Relaxed surfaces of GdBiO3 (R-3)

Miller indices refer to the conventional cell with roughly a = 6.1 Å, c = 15.2 Å. A slab's termination, or an adsorbate's site, needn't be the most stable one. Unless it was free, the lattice is the bulk crystal's, which may come from another functional.

A (0001) slab (6 Bi, 6 Gd and 18 O atoms), relaxed in r2SCAN:
30
Lattice="6.1032 0 0 -3.0516 5.2856 0 0 0 29.4831" pbc="T T F"
Bi 0 0 7.934
O 4.251 0.081 8.895
O 0.996 1.564 8.895
O 3.908 3.641 8.895
Gd 0 3.524 9.658
Gd 3.052 1.762 10.181
O -1.117 2.271 11.275
O 1.643 3.182 11.275
O -0.526 5.117 11.275
Bi 0 0 12.011
Bi 0 3.524 12.817
O 4.496 0.115 13.533
O 0.904 1.335 13.533
O 3.756 3.836 13.533
Gd 3.052 1.762 14.188
Gd 0 0 15.295
O 2.148 0.427 15.95
O 4.659 1.646 15.95
O 2.348 3.212 15.95
Bi 0 3.524 16.667
Bi 3.052 1.762 17.472
O 0.526 1.93 18.209
O -1.643 3.865 18.209
O 1.117 4.776 18.209
Gd 0 0 19.303
Gd 0 3.524 19.826
O 2.055 0.197 20.589
O 4.905 1.681 20.589
O 2.195 3.407 20.589
Bi 3.052 1.762 21.551

A (01-12) slab (6 Bi, 6 Gd and 18 O atoms), relaxed in r2SCAN:
30
Lattice="6.1032 0 0 0 6.0565 0 0 0 26.3642" pbc="T T F"
O 3.903 0.706 7.804
O 5.186 3.907 7.866
Bi 3.164 4.759 7.906
Gd 5.843 1.688 8.098
O 1.156 0.056 8.757
O 1.519 2.993 9.017
Gd 2.886 1.33 9.845
Bi 0.067 4.421 9.77
O 3.488 5.035 9.983
O 5.018 2.094 10.06
O 2.426 0.83 11.966
O 1.015 3.66 12.087
Gd 3.044 4.623 12.2
Bi 6.075 1.695 12.263
O 4.474 3.031 12.986
O 4.68 5.913 13.378
Bi 3.078 1.193 14.101
Gd 0.006 4.322 14.165
O 2.036 5.283 14.277
O 0.624 2.058 14.398
O 4.138 0.794 16.304
O 5.667 3.91 16.382
Gd 0.166 1.559 16.519
Bi 2.985 4.524 16.595
O 1.533 5.952 17.347
O 1.897 2.832 17.607
Gd 3.313 1.2 18.265
Bi 5.991 4.186 18.459
O 3.969 5.037 18.499
O 5.254 2.182 18.561

A (10-11) slab (6 Bi, 6 Gd and 18 O atoms), relaxed in r2SCAN:
30
Lattice="6.1032 0 0 -3.0516 5.2316 0 0 0 30.7214" pbc="T T F"
O 0.501 2.429 8.185
Bi 0.327 4.429 8.579
O 2.302 4.501 9.327
Gd -0.14 1.411 9.923
O -0.787 3.78 10.347
O 3.782 1.234 10.359
Gd 3.118 3.284 10.998
O 1.412 1.679 11.534
Bi 3.046 0.282 12.166
O 2.483 4.9 12.546
O 3.748 2.204 13.05
Bi 0.002 1.546 13.61
O 1.628 0.187 14.346
Gd 3.065 3.7 14.646
O 5.062 0.493 15.271
O 1.046 3.057 15.449
Gd -0.009 5.082 16.074
O -1.623 3.362 16.374
Bi 0.003 2.004 17.11
O 2.361 1.345 17.67
O 0.574 3.883 18.172
Bi 3.063 3.268 18.555
O 4.698 1.873 19.188
Gd 2.991 0.265 19.722
O 2.328 2.315 20.362
O -2.257 5.002 20.376
Gd 0.147 2.138 20.799
O 0.759 4.281 21.392
Bi 2.733 4.352 22.142
O -0.493 1.12 22.538

A (11-23) slab (10 Bi, 10 Gd and 30 O atoms), relaxed in r2SCAN:
50
Lattice="6.0565 0 0 3.0751 10.1139 0 0 0 27.9954" pbc="T T F"
Bi 7.272 8.976 7.852
O 5.493 9.84 8.312
O 6.183 3.434 8.693
Gd 1.735 5.046 8.814
O 3.908 5.72 8.872
O 5.321 0.161 9.015
O 2.903 3.035 9.002
Gd 1.253 1.462 9.062
O 7.029 7.266 9.123
Bi 4.537 4.001 9.979
Bi 4.524 7.759 10.009
O 1.876 5.055 10.941
Gd 4.599 0.399 11.189
O 0.833 1.131 11.201
O 6.049 8.977 11.28
O 5.065 6.369 11.537
O 2.982 8.507 11.524
Gd 7.288 7.039 11.677
O 3.673 2.302 11.953
Bi 1.743 3.242 12.456
Bi 4.317 9.82 12.9
O 5.259 0.403 13.439
O 3.04 4.331 13.848
Gd 4.609 5.969 13.765
O 6.896 6.704 13.832
O 5.903 3.997 14.147
O 2.047 1.624 14.164
Gd 4.335 2.359 14.23
O 3.686 7.926 14.556
Bi 7.703 8.622 15.095
Bi 7.201 5.085 15.539
O 5.271 6.027 16.042
Gd 1.655 1.289 16.319
O 3.879 1.96 16.458
O 9.037 9.935 16.471
O 5.97 9.466 16.715
O 8.111 7.197 16.793
Gd 4.346 7.929 16.806
O 1.009 3.272 17.054
Bi 4.419 0.57 17.986
Bi 4.409 4.327 18.016
O 1.917 1.063 18.873
Gd 7.693 6.866 18.933
O 6.042 5.293 18.992
O 3.624 8.167 18.98
O 5.036 2.608 19.124
Gd 1.154 3.283 19.182
O 2.763 4.895 19.302
O 6.527 8.602 19.68
Bi 4.749 9.466 20.143
